Relaxed surfaces of Ge3N4 (P63/m)

Miller indices refer to the conventional cell with roughly a = 8.1 Å, c = 3.1 Å. A slab's termination, or an adsorbate's site, needn't be the most stable one. Unless it was free, the lattice is the bulk crystal's, which may come from another functional.

A (10-10) slab (12 Ge and 16 N atoms), relaxed in r2SCAN:
28
Lattice="3.0801 0 0 0 8.044 0 0 0 26.5272" pbc="T T F"
N 2.31 5.569 7.324
N 2.31 0.538 7.354
Ge 0.77 4.827 7.902
N 0.77 3.067 8.124
Ge 2.31 2.015 8.304
Ge 2.31 7.177 8.367
N 0.77 6.511 9.374
N 2.31 1.526 10.112
Ge 0.77 1.488 11.085
Ge 0.77 6.346 11.26
N 2.31 5.444 11.726
N 0.77 7.983 12.073
N 0.77 2.95 12.197
Ge 2.31 3.839 12.637
Ge 0.77 0.183 13.891
N 2.31 1.072 14.331
N 2.31 4.083 14.455
N 0.77 6.622 14.801
Ge 2.31 5.72 15.267
Ge 2.31 2.534 15.442
N 0.77 2.496 16.415
N 2.31 5.555 17.153
Ge 0.77 2.007 18.223
Ge 0.77 4.889 18.161
N 2.31 0.955 18.403
Ge 2.31 7.239 18.625
N 0.77 3.484 19.174
N 0.77 6.497 19.203

A (11-20) slab (30 Ge and 40 N atoms), relaxed in r2SCAN with the first 28 atoms held:
70
Lattice="3.0801 0 0 0 13.9326 0 0 0 34.01" pbc="T T F"
Ge 2.31 12.296 13.296
N 2.31 0.194 13.519
Ge 0.77 1.194 13.551
N 2.31 9.075 13.552
N 2.31 4.663 13.888
Ge 0.77 4.136 14.739
N 0.77 2.322 14.994
N 2.31 11.611 14.994
Ge 2.31 9.797 15.249
N 0.77 9.269 16.1
N 0.77 4.857 16.436
Ge 2.31 12.739 16.437
N 0.77 13.739 16.469
Ge 0.77 1.636 16.692
Ge 2.31 5.33 17.318
N 2.31 7.16 17.541
N 2.31 2.109 17.574
Ge 0.77 8.16 17.573
N 2.31 11.63 17.91
Ge 0.77 11.102 18.761
N 2.31 4.644 19.016
N 0.77 9.288 19.016
Ge 2.31 2.83 19.271
N 0.77 2.303 20.122
Ge 2.31 5.772 20.459
N 0.77 6.772 20.491
N 0.77 11.824 20.458
Ge 0.77 8.603 20.714
N 2.31 12.267 7.045
N 0.77 1.06 7.455
Ge 2.31 13.92 7.48
N 0.77 9.741 8.124
Ge 2.31 10.849 8.147
N 0.77 4.491 8.424
Ge 0.77 2.572 8.643
Ge 2.31 5.283 9.186
N 2.31 7.176 9.158
Ge 0.77 8.262 9.333
N 2.31 2.201 9.577
N 2.31 11.589 9.897
Ge 0.77 11.068 10.756
N 0.77 9.213 10.934
N 2.31 4.726 10.97
Ge 2.31 2.928 11.3
N 0.77 2.349 12.107
Ge 2.31 5.805 12.438
N 0.77 11.811 12.432
N 0.77 6.779 12.49
Ge 0.77 8.602 12.655
Ge 2.31 12.297 21.355
N 2.31 0.188 21.52
Ge 0.77 1.161 21.572
N 2.31 9.088 21.578
N 2.31 4.618 21.903
Ge 0.77 4.039 22.71
N 0.77 2.241 23.04
N 2.31 11.686 23.076
Ge 2.31 9.831 23.254
N 0.77 9.31 24.113
N 0.77 4.765 24.433
Ge 2.31 12.637 24.677
Ge 0.77 1.684 24.824
N 0.77 13.723 24.852
Ge 2.31 4.394 25.367
N 2.31 2.476 25.586
Ge 0.77 10.05 25.863
N 2.31 11.158 25.886
Ge 0.77 6.979 26.53
N 2.31 5.906 26.555
N 0.77 8.632 26.965
